Relaxed crystal structures

Ag2Al2TeS3 (C2), relaxed in r2SCANh:
{"group": "C2", "cell": {"a": 12.011, "b": 5.802, "c": 6.033, "beta": 117.53}, "sites": [["Ag", "4c", 0.1402, 0, 0.8728], ["Al", "4c", 0.1316, 0.5448, 0.3973], ["Te", "2a", 0, 0.3036, 0], ["S", "2b", 0, 0.7444, 0.5], ["S", "4c", 0.2487, 0.2865, 0.6972]]}

Ag16Al16GeTe7S24 (P2), relaxed in r2SCANh:
{"group": "P2", "cell": {"a": 11.884, "b": 11.666, "c": 11.944, "beta": 116.52}, "sites": [["Ge", "1a", 0, 0.1764, 0], ["Te", "1a", 0, 0.6543, 0], ["Te", "1b", 0, 0.1509, 0.5], ["Te", "1b", 0, 0.6527, 0.5], ["Te", "1c", 0.5, 0.4023, 0], ["Te", "1c", 0.5, 0.9018, 0], ["Te", "1d", 0.5, 0.4011, 0.5], ["Te", "1d", 0.5, 0.9037, 0.5], ["Ag", "2e", 0.0911, -0.0013, 0.9495], ["Ag", "2e", 0.1444, 0.0013, 0.4356], ["Ag", "2e", 0.1438, 0.4956, 0.4438], ["Ag", "2e", 0.1363, 0.4962, 0.9365], ["Ag", "2e", 0.6407, 0.2455, 0.4374], ["Ag", "2e", 0.6409, 0.2442, 0.9409], ["Ag", "2e", 0.6443, 0.7519, 0.4392], ["Ag", "2e", 0.6361, 0.7438, 0.9353], ["Al", "2e", 0.1365, 0.2736, 0.196], ["Al", "2e", 0.1265, 0.2698, 0.7012], ["Al", "2e", 0.1367, 0.7711, 0.1998], ["Al", "2e", 0.1292, 0.7721, 0.6998], ["Al", "2e", 0.6344, 0.521, 0.1981], ["Al", "2e", 0.6276, 0.5225, 0.6974], ["Al", "2e", 0.6409, 0.022, 0.1934], ["Al", "2e", 0.6261, 0.0227, 0.7007], ["S", "2e", 0.006, 0.3743, 0.2524], ["S", "2e", 0.0046, 0.8732, 0.2502], ["S", "2e", 0.5063, 0.6237, 0.2537], ["S", "2e", 0.5078, 0.1225, 0.2466], ["S", "2e", 0.2539, 0.1446, 0.3468], ["S", "2e", 0.2276, 0.136, 0.8537], ["S", "2e", 0.2493, 0.6418, 0.349], ["S", "2e", 0.2457, 0.6433, 0.8494], ["S", "2e", 0.7483, 0.3884, 0.3436], ["S", "2e", 0.7416, 0.3958, 0.8492], ["S", "2e", 0.7519, 0.8953, 0.347], ["S", "2e", 0.7435, 0.8925, 0.8491]]}

TlAg16Al15Te8S24 (P1), relaxed in r2SCANh:
{"group": "P1", "cell": {"a": 12.063, "b": 11.644, "c": 12.104, "alpha": 89.9, "beta": 117.53, "gamma": 90.13}, "sites": [["Tl", "1a", 0.1243, 0.2682, 0.1909], ["Al", "1a", 0.1314, 0.2723, 0.6985], ["Al", "1a", 0.1284, 0.7721, 0.1964], ["Al", "1a", 0.1316, 0.7728, 0.699], ["Al", "1a", 0.6304, 0.5253, 0.1999], ["Al", "1a", 0.6292, 0.5232, 0.6954], ["Al", "1a", 0.6316, 0.0219, 0.1999], ["Al", "1a", 0.6299, 0.0203, 0.6958], ["Al", "1a", 0.8621, 0.2722, 0.7924], ["Al", "1a", 0.8624, 0.277, 0.3041], ["Al", "1a", 0.8679, 0.7716, 0.8001], ["Al", "1a", 0.8682, 0.7735, 0.3027], ["Al", "1a", 0.3693, 0.5237, 0.8019], ["Al", "1a", 0.3686, 0.5273, 0.2967], ["Al", "1a", 0.3696, 0.0221, 0.802], ["Al", "1a", 0.3709, 0.0159, 0.3053], ["Ag", "1a", 0.1404, -0.0044, 0.4382], ["Ag", "1a", 0.1447, -0.0002, 0.9346], ["Ag", "1a", 0.142, 0.5019, 0.4402], ["Ag", "1a", 0.1388, 0.5062, 0.9327], ["Ag", "1a", 0.6289, 0.2505, 0.4317], ["Ag", "1a", 0.6434, 0.2483, 0.9377], ["Ag", "1a", 0.6485, 0.7498, 0.439], ["Ag", "1a", 0.6412, 0.7489, 0.936], ["Ag", "1a", 0.8642, 0.0029, 0.5666], ["Ag", "1a", 0.8492, -0.005, 0.0653], ["Ag", "1a", 0.8617, 0.4996, 0.564], ["Ag", "1a", 0.8483, 0.5023, 0.0555], ["Ag", "1a", 0.3657, 0.2532, 0.572], ["Ag", "1a", 0.3708, 0.2486, 0.0637], ["Ag", "1a", 0.3556, 0.7481, 0.5612], ["Ag", "1a", 0.3587, 0.7544, 0.063], ["Te", "1a", 0.9822, 0.1377, 0.9817], ["Te", "1a", -0.004, 0.6514, -0.0014], ["Te", "1a", 0.0011, 0.154, 0.4986], ["Te", "1a", 0.0001, 0.6534, 0.5008], ["Te", "1a", 0.5057, 0.4051, -0.0003], ["Te", "1a", 0.5022, 0.9022, 0.0002], ["Te", "1a", 0.4944, 0.406, 0.4962], ["Te", "1a", 0.5028, 0.8947, 0.5015], ["S", "1a", 0.9838, 0.3867, 0.2517], ["S", "1a", 0.0001, 0.3711, 0.7503], ["S", "1a", -0.0014, 0.872, 0.2495], ["S", "1a", 0.0001, 0.8713, 0.75], ["S", "1a", 0.5018, 0.6287, 0.2502], ["S", "1a", 0.4996, 0.623, 0.7487], ["S", "1a", 0.4977, 0.1179, 0.2494], ["S", "1a", 0.5029, 0.1202, 0.7521], ["S", "1a", 0.2626, 0.1327, 0.3669], ["S", "1a", 0.2511, 0.1442, 0.8488], ["S", "1a", 0.246, 0.6431, 0.3448], ["S", "1a", 0.2506, 0.6453, 0.8488], ["S", "1a", 0.7413, 0.395, 0.3507], ["S", "1a", 0.7458, 0.3925, 0.843], ["S", "1a", 0.7517, 0.8959, 0.3508], ["S", "1a", 0.7477, 0.8921, 0.8455], ["S", "1a", 0.745, 0.1429, 0.6437], ["S", "1a", 0.7496, 0.1457, 0.1544], ["S", "1a", 0.7526, 0.6418, 0.6514], ["S", "1a", 0.7492, 0.6467, 0.1531], ["S", "1a", 0.2515, 0.3944, 0.6532], ["S", "1a", 0.2638, 0.402, 0.1418], ["S", "1a", 0.2518, 0.8933, 0.6528], ["S", "1a", 0.248, 0.8939, 0.1502]]}

Ag15InAl16Te8S24 (P1), relaxed in r2SCANh:
{"group": "P1", "cell": {"a": 11.986, "b": 11.623, "c": 12.157, "alpha": 90.33, "beta": 117.35, "gamma": 89.22}, "sites": [["In", "1a", 0.1736, 0.4616, 0.4327], ["Al", "1a", 0.1227, 0.271, 0.1902], ["Al", "1a", 0.1359, 0.2686, 0.7117], ["Al", "1a", 0.1303, 0.7807, 0.1918], ["Al", "1a", 0.1361, 0.7689, 0.7], ["Al", "1a", 0.6391, 0.5225, 0.2078], ["Al", "1a", 0.6298, 0.5217, 0.6953], ["Al", "1a", 0.6321, 0.0157, 0.2025], ["Al", "1a", 0.6301, 0.0224, 0.6958], ["Al", "1a", 0.8653, 0.2715, 0.7992], ["Al", "1a", 0.8647, 0.2703, 0.2993], ["Al", "1a", 0.867, 0.7724, 0.7965], ["Al", "1a", 0.8757, 0.7725, 0.3065], ["Al", "1a", 0.3778, 0.5231, 0.8177], ["Al", "1a", 0.3675, 0.5253, 0.2981], ["Al", "1a", 0.3721, 0.0201, 0.8062], ["Al", "1a", 0.3651, 0.0256, 0.2984], ["Ag", "1a", 0.1439, -0.0059, 0.4378], ["Ag", "1a", 0.134, -0.0094, 0.9253], ["Ag", "1a", 0.1402, 0.4965, 0.9366], ["Ag", "1a", 0.6414, 0.2453, 0.4335], ["Ag", "1a", 0.6434, 0.2396, 0.94], ["Ag", "1a", 0.6392, 0.749, 0.4366], ["Ag", "1a", 0.6482, 0.7405, 0.9366], ["Ag", "1a", 0.8656, 0.011, 0.5592], ["Ag", "1a", 0.8553, 0.0034, 0.0576], ["Ag", "1a", 0.8721, 0.5085, 0.5664], ["Ag", "1a", 0.8434, 0.5153, 0.0433], ["Ag", "1a", 0.3646, 0.2505, 0.5623], ["Ag", "1a", 0.3629, 0.2561, 0.0641], ["Ag", "1a", 0.3619, 0.7514, 0.5637], ["Ag", "1a", 0.364, 0.7556, 0.0666], ["Te", "1a", -0.0012, 0.148, -0.0068], ["Te", "1a", 0.0006, 0.6565, -0.0031], ["Te", "1a", 0.0115, 0.159, 0.5023], ["Te", "1a", 1.0184, 0.6466, 0.4994], ["Te", "1a", 0.514, 0.402, 0.0119], ["Te", "1a", 0.5083, 0.8978, 0.0016], ["Te", "1a", 0.5018, 0.4035, 0.4962], ["Te", "1a", 0.4971, 0.905, 0.4971], ["S", "1a", 0.9672, 0.3646, 0.2134], ["S", "1a", -0.0022, 0.3719, 0.7514], ["S", "1a", -0.0019, 0.8765, 0.2475], ["S", "1a", -0.0051, 0.869, 0.7394], ["S", "1a", 0.5008, 0.6234, 0.25], ["S", "1a", 0.4977, 0.621, 0.7492], ["S", "1a", 0.4989, 0.1212, 0.2488], ["S", "1a", 0.4987, 0.1217, 0.7502], ["S", "1a", 0.2436, 0.1468, 0.345], ["S", "1a", 0.2514, 0.1373, 0.8581], ["S", "1a", 0.2542, 0.6585, 0.3421], ["S", "1a", 0.2513, 0.6447, 0.8559], ["S", "1a", 0.7543, 0.3939, 0.3576], ["S", "1a", 0.7415, 0.3911, 0.8434], ["S", "1a", 0.7533, 0.8907, 0.3556], ["S", "1a", 0.7467, 0.893, 0.8447], ["S", "1a", 0.7497, 0.1432, 0.6496], ["S", "1a", 0.7497, 0.1373, 0.1573], ["S", "1a", 0.7509, 0.642, 0.65], ["S", "1a", 0.7547, 0.6455, 0.1595], ["S", "1a", 0.2699, 0.3831, 0.6861], ["S", "1a", 0.2474, 0.3945, 0.1521], ["S", "1a", 0.2538, 0.8933, 0.6559], ["S", "1a", 0.2492, 0.9005, 0.1457]]}

Ag16Al15ReTe8S24 (P1), no spin, relaxed in r2SCANh:
{"group": "P1", "cell": {"a": 12.031, "b": 11.607, "c": 12.037, "alpha": 90.06, "beta": 117.44, "gamma": 89.96}, "sites": [["Re", "1a", 0.1374, 0.2759, 0.204], ["Al", "1a", 0.1313, 0.2724, 0.6982], ["Al", "1a", 0.1318, 0.7722, 0.1995], ["Al", "1a", 0.1317, 0.7728, 0.6978], ["Al", "1a", 0.631, 0.5229, 0.1984], ["Al", "1a", 0.6318, 0.5225, 0.6989], ["Al", "1a", 0.6303, 0.0211, 0.1977], ["Al", "1a", 0.6328, 0.0225, 0.7008], ["Al", "1a", 0.8692, 0.2723, 0.8039], ["Al", "1a", 0.8634, 0.2718, 0.3001], ["Al", "1a", 0.8696, 0.7721, 0.803], ["Al", "1a", 0.8685, 0.7724, 0.3008], ["Al", "1a", 0.3682, 0.5212, 0.8011], ["Al", "1a", 0.3714, 0.5253, 0.3029], ["Al", "1a", 0.3683, 0.0231, 0.802], ["Al", "1a", 0.3699, 0.019, 0.3032], ["Ag", "1a", 0.1412, 0.0012, 0.4356], ["Ag", "1a", 0.1371, 0.0013, 0.9338], ["Ag", "1a", 0.137, 0.4973, 0.4333], ["Ag", "1a", 0.1397, 0.5027, 0.9326], ["Ag", "1a", 0.6394, 0.2479, 0.4374], ["Ag", "1a", 0.6415, 0.2528, 0.9377], ["Ag", "1a", 0.6435, 0.7514, 0.4385], ["Ag", "1a", 0.6404, 0.7511, 0.9355], ["Ag", "1a", 0.8603, 0.0006, 0.564], ["Ag", "1a", 0.8627, 0.0035, 0.0637], ["Ag", "1a", 0.8599, 0.5011, 0.5644], ["Ag", "1a", 0.8607, 0.4984, 0.067], ["Ag", "1a", 0.3621, 0.2476, 0.565], ["Ag", "1a", 0.3558, 0.2518, 0.0682], ["Ag", "1a", 0.359, 0.7492, 0.5652], ["Ag", "1a", 0.3576, 0.75, 0.0635], ["Te", "1a", 1.0064, 0.1553, 1.006], ["Te", "1a", 0, 0.6508, 0.0012], ["Te", "1a", -0.0006, 0.1522, 0.4989], ["Te", "1a", 0.0003, 0.6516, 0.4994], ["Te", "1a", 0.4975, 0.4008, 0.0011], ["Te", "1a", 0.4985, 0.9006, -0.0007], ["Te", "1a", 0.5001, 0.4021, 0.5001], ["Te", "1a", 0.5014, 0.9002, 0.5031], ["S", "1a", 0.9981, 0.3702, 0.2504], ["S", "1a", -0.0007, 0.3719, 0.7496], ["S", "1a", -0.0002, 0.8728, 0.2498], ["S", "1a", -0.0001, 0.8716, 0.7498], ["S", "1a", 0.5018, 0.6252, 0.2509], ["S", "1a", 0.5003, 0.6215, 0.751], ["S", "1a", 0.4994, 0.1207, 0.2504], ["S", "1a", 0.5017, 0.1224, 0.7527], ["S", "1a", 0.2531, 0.143, 0.3525], ["S", "1a", 0.2495, 0.1448, 0.8496], ["S", "1a", 0.2489, 0.6432, 0.3498], ["S", "1a", 0.2496, 0.6442, 0.8477], ["S", "1a", 0.7467, 0.3941, 0.3493], ["S", "1a", 0.7494, 0.3945, 0.8496], ["S", "1a", 0.7494, 0.8936, 0.3486], ["S", "1a", 0.7515, 0.8944, 0.8515], ["S", "1a", 0.7525, 0.1429, 0.6536], ["S", "1a", 0.7492, 0.1421, 0.1502], ["S", "1a", 0.7514, 0.644, 0.6524], ["S", "1a", 0.7508, 0.6432, 0.1506], ["S", "1a", 0.2511, 0.3928, 0.6503], ["S", "1a", 0.2487, 0.3987, 0.1482], ["S", "1a", 0.2506, 0.8947, 0.6508], ["S", "1a", 0.2498, 0.8935, 0.1509]]}

Ag16Al15SbTe8S24 (P1), no spin, relaxed in r2SCANh:
{"group": "P1", "cell": {"a": 12.146, "b": 11.699, "c": 11.991, "alpha": 90.25, "beta": 117.71, "gamma": 90.52}, "sites": [["Sb", "1a", 0.1484, 0.2963, 0.2389], ["Al", "1a", 0.1311, 0.2735, 0.6946], ["Al", "1a", 0.1309, 0.7696, 0.2001], ["Al", "1a", 0.1309, 0.7752, 0.6995], ["Al", "1a", 0.6256, 0.5251, 0.1998], ["Al", "1a", 0.6299, 0.523, 0.6956], ["Al", "1a", 0.6311, 0.0215, 0.1992], ["Al", "1a", 0.6379, 0.0199, 0.7056], ["Al", "1a", 0.8728, 0.2772, 0.8071], ["Al", "1a", 0.8495, 0.2834, 0.2974], ["Al", "1a", 0.8717, 0.7753, 0.8049], ["Al", "1a", 0.8654, 0.7752, 0.3011], ["Al", "1a", 0.3668, 0.5229, 0.7968], ["Al", "1a", 0.3697, 0.5299, 0.2974], ["Al", "1a", 0.3687, 0.0232, 0.8008], ["Al", "1a", 0.3794, 0.0053, 0.311], ["Ag", "1a", 0.1344, -0.0071, 0.4389], ["Ag", "1a", 0.1456, 0.0094, 0.9459], ["Ag", "1a", 0.1241, 0.5008, 0.4291], ["Ag", "1a", 0.1377, 0.5109, 0.9268], ["Ag", "1a", 0.6333, 0.2415, 0.4478], ["Ag", "1a", 0.6367, 0.2553, 0.9364], ["Ag", "1a", 0.6595, 0.7484, 0.4417], ["Ag", "1a", 0.639, 0.756, 0.9298], ["Ag", "1a", 0.8726, 0.0077, 0.571], ["Ag", "1a", 0.8689, 0.0134, 0.0765], ["Ag", "1a", 0.8585, 0.4989, 0.5633], ["Ag", "1a", 0.8278, 0.5242, 0.0396], ["Ag", "1a", 0.366, 0.246, 0.5681], ["Ag", "1a", 0.3688, 0.2418, 0.0683], ["Ag", "1a", 0.361, 0.753, 0.5642], ["Ag", "1a", 0.3591, 0.7502, 0.0623], ["Te", "1a", 1.0111, 0.1636, 1.0155], ["Te", "1a", -0.0014, 0.6504, -0.0014], ["Te", "1a", -0.0025, 0.1596, 0.4892], ["Te", "1a", -0.0056, 0.6552, 0.5], ["Te", "1a", 0.4957, 0.4044, -0.0025], ["Te", "1a", 0.498, 0.9017, -0.0019], ["Te", "1a", 0.4931, 0.4042, 0.4945], ["Te", "1a", 0.5173, 0.8899, 0.51], ["S", "1a", 0.9516, 0.3993, 0.2309], ["S", "1a", 0.0013, 0.3713, 0.7488], ["S", "1a", -0.0025, 0.8686, 0.2473], ["S", "1a", 0.0049, 0.8756, 0.7562], ["S", "1a", 0.5021, 0.6311, 0.2528], ["S", "1a", 0.5004, 0.6213, 0.7484], ["S", "1a", 0.5007, 0.1149, 0.2545], ["S", "1a", 0.5046, 0.1186, 0.753], ["S", "1a", 0.267, 0.1133, 0.3701], ["S", "1a", 0.2484, 0.1447, 0.8442], ["S", "1a", 0.246, 0.6403, 0.3488], ["S", "1a", 0.2508, 0.6457, 0.8447], ["S", "1a", 0.7295, 0.3936, 0.3507], ["S", "1a", 0.744, 0.3925, 0.8432], ["S", "1a", 0.7549, 0.8999, 0.3524], ["S", "1a", 0.76, 0.8977, 0.8593], ["S", "1a", 0.7593, 0.1416, 0.6615], ["S", "1a", 0.7435, 0.1466, 0.1494], ["S", "1a", 0.7553, 0.6423, 0.6562], ["S", "1a", 0.7369, 0.6524, 0.1502], ["S", "1a", 0.2487, 0.394, 0.6442], ["S", "1a", 0.2614, 0.4058, 0.1369], ["S", "1a", 0.2509, 0.8926, 0.6508], ["S", "1a", 0.2514, 0.8871, 0.1516]]}

Ag15GaAl16Te8S24 (P1), relaxed in r2SCANh:
{"group": "P1", "cell": {"a": 11.98, "b": 11.615, "c": 12.127, "alpha": 90.54, "beta": 117.41, "gamma": 89.3}, "sites": [["Ga", "1a", 0.1792, 0.4749, 0.4376], ["Al", "1a", 0.126, 0.2724, 0.1939], ["Al", "1a", 0.1346, 0.268, 0.7101], ["Al", "1a", 0.1303, 0.7808, 0.191], ["Al", "1a", 0.136, 0.7675, 0.6986], ["Al", "1a", 0.638, 0.5223, 0.2056], ["Al", "1a", 0.6296, 0.5215, 0.6952], ["Al", "1a", 0.6347, 0.0174, 0.203], ["Al", "1a", 0.6298, 0.0223, 0.696], ["Al", "1a", 0.8654, 0.2718, 0.7999], ["Al", "1a", 0.868, 0.2716, 0.303], ["Al", "1a", 0.8669, 0.7711, 0.7964], ["Al", "1a", 0.8761, 0.7707, 0.3053], ["Al", "1a", 0.3756, 0.5214, 0.8138], ["Al", "1a", 0.3675, 0.5254, 0.298], ["Al", "1a", 0.3715, 0.02, 0.8059], ["Al", "1a", 0.3664, 0.0255, 0.299], ["Ag", "1a", 0.1447, 0.9959, 0.4382], ["Ag", "1a", 0.1317, 0.9941, 0.9255], ["Ag", "1a", 0.1402, 0.4984, 0.9366], ["Ag", "1a", 0.6411, 0.2484, 0.4353], ["Ag", "1a", 0.6443, 0.2409, 0.9404], ["Ag", "1a", 0.6403, 0.7499, 0.4366], ["Ag", "1a", 0.6465, 0.7426, 0.9363], ["Ag", "1a", 0.8638, 0.007, 0.5614], ["Ag", "1a", 0.8554, 0.0003, 0.0583], ["Ag", "1a", 0.8733, 0.508, 0.5664], ["Ag", "1a", 0.851, 0.5062, 0.0515], ["Ag", "1a", 0.3615, 0.2515, 0.565], ["Ag", "1a", 0.364, 0.2538, 0.066], ["Ag", "1a", 0.3612, 0.7492, 0.5624], ["Ag", "1a", 0.3643, 0.755, 0.0668], ["Te", "1a", 0.9971, 0.1503, 0.9961], ["Te", "1a", -0.0014, 0.6552, 0.9969], ["Te", "1a", 0.0083, 0.1554, 0.5031], ["Te", "1a", 0.0198, 0.6436, 0.497], ["Te", "1a", 0.5108, 0.401, 0.0089], ["Te", "1a", 0.5077, 0.8991, 0.002], ["Te", "1a", 0.498, 0.403, 0.4961], ["Te", "1a", 0.4968, 0.9039, 0.4969], ["S", "1a", 0.9833, 0.3708, 0.2334], ["S", "1a", 0.9978, 0.3717, 0.7517], ["S", "1a", 0.9989, 0.8762, 0.248], ["S", "1a", 0.996, 0.8673, 0.7404], ["S", "1a", 0.501, 0.6233, 0.2498], ["S", "1a", 0.4975, 0.6208, 0.7489], ["S", "1a", 0.5011, 0.1212, 0.2506], ["S", "1a", 0.4988, 0.1216, 0.7507], ["S", "1a", 0.2459, 0.1471, 0.3469], ["S", "1a", 0.251, 0.138, 0.8575], ["S", "1a", 0.2517, 0.657, 0.3404], ["S", "1a", 0.2515, 0.6441, 0.8547], ["S", "1a", 0.7531, 0.3945, 0.3564], ["S", "1a", 0.7424, 0.3921, 0.8445], ["S", "1a", 0.754, 0.8899, 0.3541], ["S", "1a", 0.7467, 0.8926, 0.8442], ["S", "1a", 0.7494, 0.1431, 0.6499], ["S", "1a", 0.7524, 0.1397, 0.1577], ["S", "1a", 0.7505, 0.641, 0.6487], ["S", "1a", 0.7544, 0.644, 0.1566], ["S", "1a", 0.2622, 0.3851, 0.6767], ["S", "1a", 0.2483, 0.3943, 0.1512], ["S", "1a", 0.2537, 0.8925, 0.655], ["S", "1a", 0.2489, 0.9009, 0.1447]]}

Ag15InAl16Te8S24 (P1), relaxed in r2SCANh:
{"group": "P1", "cell": {"a": 12.556, "b": 11.62, "c": 10.684, "alpha": 74.83, "beta": 89.01, "gamma": 89.61}, "sites": [["In", "1a", 0.3042, 0.398, 0.2594], ["Ag", "1a", 0.5407, 0.297, 0.7946], ["Ag", "1a", 0.7921, 0.166, 0.2965], ["Ag", "1a", 0.032, 0.0511, 0.7866], ["Ag", "1a", 0.2914, 0.9202, 0.2947], ["Ag", "1a", 0.5338, 0.7906, 0.8021], ["Ag", "1a", 0.7911, 0.6678, 0.2904], ["Ag", "1a", 0.0388, 0.5498, 0.7956], ["Ag", "1a", 0.2186, 0.3367, 0.6974], ["Ag", "1a", 0.463, 0.2002, 0.1965], ["Ag", "1a", 0.7117, 0.0781, 0.6977], ["Ag", "1a", 0.9572, 0.9526, 0.2031], ["Ag", "1a", 0.2154, 0.8368, 0.6941], ["Ag", "1a", 0.4626, 0.6999, 0.2007], ["Ag", "1a", 0.7148, 0.5783, 0.7045], ["Ag", "1a", 0.9427, 0.4634, 0.2028], ["Al", "1a", 0.1563, 0.2542, 0.0668], ["Al", "1a", 0.4233, 0.1242, 0.5762], ["Al", "1a", 0.6629, 0.0056, 0.0671], ["Al", "1a", 0.9174, 0.8725, 0.5698], ["Al", "1a", 0.1612, 0.7662, 0.0597], ["Al", "1a", 0.4188, 0.6285, 0.563], ["Al", "1a", 0.6624, 0.5044, 0.0671], ["Al", "1a", 0.923, 0.3809, 0.5708], ["Al", "1a", 0.0823, 0.1622, 0.4341], ["Al", "1a", 0.3317, 0.0423, 0.9337], ["Al", "1a", 0.5889, 0.9113, 0.4352], ["Al", "1a", 0.8327, 0.7892, 0.9332], ["Al", "1a", 0.0914, 0.6651, 0.4303], ["Al", "1a", 0.3317, 0.5428, 0.9282], ["Al", "1a", 0.5975, 0.4119, 0.4403], ["Al", "1a", 0.833, 0.2881, 0.9326], ["Te", "1a", 0.2589, 0.5265, 0.482], ["Te", "1a", 0.4983, 0.4058, -0.0057], ["Te", "1a", 0.7633, 0.2776, 0.4984], ["Te", "1a", -0.0039, 0.1491, -0.0053], ["Te", "1a", 0.2566, 0.0365, 0.4904], ["Te", "1a", 0.4971, 0.905, -0.0001], ["Te", "1a", 0.7542, 0.7734, 0.4953], ["Te", "1a", -0.0011, 0.6555, -0.0014], ["S", "1a", 0.0916, 0.3038, 0.2456], ["S", "1a", 0.3751, 0.186, 0.7525], ["S", "1a", 0.6244, 0.0589, 0.2526], ["S", "1a", 0.8717, 0.9314, 0.7492], ["S", "1a", 0.1237, 0.8142, 0.2484], ["S", "1a", 0.3707, 0.6842, 0.7437], ["S", "1a", 0.623, 0.5572, 0.2526], ["S", "1a", 0.8756, 0.4348, 0.7529], ["S", "1a", 0.2982, 0.6372, 0.0852], ["S", "1a", 0.5537, 0.4935, 0.6038], ["S", "1a", 0.7924, 0.3651, 0.1012], ["S", "1a", 0.0566, 0.2451, 0.6019], ["S", "1a", 0.2938, 0.1212, 0.1017], ["S", "1a", 0.5522, 0.9825, 0.6094], ["S", "1a", 0.7957, 0.8682, 0.1009], ["S", "1a", 0.0556, 0.7409, 0.6018], ["S", "1a", 0.4785, 0.2773, 0.4157], ["S", "1a", 0.7007, 0.1668, 0.9002], ["S", "1a", 0.9534, 0.0358, 0.4078], ["S", "1a", 0.1977, 0.9272, 0.8939], ["S", "1a", 0.4554, 0.7927, 0.4007], ["S", "1a", 0.6998, 0.6676, 0.9034], ["S", "1a", 0.9564, 0.5448, 0.4062], ["S", "1a", 0.1992, 0.4181, 0.9028]]}

Ag15InAl16Te8S24 (P1), relaxed in HSEsol:
{"group": "P1", "cell": {"a": 12.496, "b": 11.494, "c": 10.571, "alpha": 74.92, "beta": 90.27, "gamma": 89.7}, "sites": [["In", "1a", 0.3048, 0.3998, 0.2517], ["Ag", "1a", 0.5401, 0.2987, 0.7947], ["Ag", "1a", 0.7899, 0.1686, 0.2959], ["Ag", "1a", 0.0292, 0.0534, 0.7866], ["Ag", "1a", 0.2887, 0.9227, 0.2942], ["Ag", "1a", 0.5321, 0.7911, 0.7997], ["Ag", "1a", 0.7883, 0.6714, 0.2894], ["Ag", "1a", 0.0384, 0.5504, 0.794], ["Ag", "1a", 0.2201, 0.3371, 0.6969], ["Ag", "1a", 0.4657, 0.2005, 0.1986], ["Ag", "1a", 0.7129, 0.077, 0.6998], ["Ag", "1a", 0.9599, 0.9532, 0.2034], ["Ag", "1a", 0.2162, 0.835, 0.6963], ["Ag", "1a", 0.4654, 0.7008, 0.2019], ["Ag", "1a", 0.7156, 0.5774, 0.7062], ["Ag", "1a", 0.9469, 0.4637, 0.2024], ["Al", "1a", 0.1589, 0.2545, 0.0682], ["Al", "1a", 0.4227, 0.1233, 0.5772], ["Al", "1a", 0.6637, 0.0051, 0.0667], ["Al", "1a", 0.9172, 0.8717, 0.5692], ["Al", "1a", 0.1611, 0.7678, 0.0581], ["Al", "1a", 0.4176, 0.6274, 0.5616], ["Al", "1a", 0.6633, 0.5041, 0.0674], ["Al", "1a", 0.9221, 0.3809, 0.5707], ["Al", "1a", 0.0815, 0.1612, 0.4358], ["Al", "1a", 0.3323, 0.042, 0.9338], ["Al", "1a", 0.5879, 0.9106, 0.4351], ["Al", "1a", 0.8331, 0.7887, 0.9329], ["Al", "1a", 0.0909, 0.6638, 0.4293], ["Al", "1a", 0.3319, 0.5428, 0.9285], ["Al", "1a", 0.597, 0.4114, 0.4406], ["Al", "1a", 0.8339, 0.2882, 0.9334], ["Te", "1a", 0.258, 0.5225, 0.4785], ["Te", "1a", 0.4983, 0.4035, -0.0045], ["Te", "1a", 0.7619, 0.2744, 0.4999], ["Te", "1a", -0.0026, 0.1479, -0.004], ["Te", "1a", 0.2551, 0.0332, 0.4928], ["Te", "1a", 0.4978, 0.9025, -0.0014], ["Te", "1a", 0.7526, 0.7704, 0.4967], ["Te", "1a", -0.0004, 0.6533, -0.0026], ["S", "1a", 0.0932, 0.3044, 0.2472], ["S", "1a", 0.3756, 0.1874, 0.753], ["S", "1a", 0.625, 0.059, 0.2526], ["S", "1a", 0.8719, 0.9321, 0.7487], ["S", "1a", 0.1235, 0.8149, 0.2481], ["S", "1a", 0.3703, 0.6843, 0.7426], ["S", "1a", 0.6232, 0.5578, 0.2529], ["S", "1a", 0.8755, 0.436, 0.7533], ["S", "1a", 0.3009, 0.6409, 0.0845], ["S", "1a", 0.5545, 0.4927, 0.6058], ["S", "1a", 0.7952, 0.3647, 0.104], ["S", "1a", 0.0573, 0.2448, 0.6047], ["S", "1a", 0.2973, 0.1201, 0.1045], ["S", "1a", 0.5537, 0.9818, 0.6111], ["S", "1a", 0.7988, 0.8678, 0.1025], ["S", "1a", 0.057, 0.7396, 0.6027], ["S", "1a", 0.4753, 0.2772, 0.4143], ["S", "1a", 0.6998, 0.1673, 0.8985], ["S", "1a", 0.9505, 0.0362, 0.4056], ["S", "1a", 0.1953, 0.9293, 0.8906], ["S", "1a", 0.4519, 0.7933, 0.3983], ["S", "1a", 0.6979, 0.6679, 0.9017], ["S", "1a", 0.9527, 0.5455, 0.4038], ["S", "1a", 0.1983, 0.4181, 0.9003]]}

Ag2Al2TeS3 (C2), relaxed in HSEsol:
{"group": "C2", "cell": {"a": 11.997, "b": 5.746, "c": 5.931, "beta": 117.2}, "sites": [["Ag", "4c", 0.139, 0, 0.8691], ["Al", "4c", 0.1318, 0.5433, 0.3973], ["Te", "2a", 0, 0.2988, 0], ["S", "2b", 0, 0.7456, 0.5], ["S", "4c", 0.2494, 0.2857, 0.7027]]}
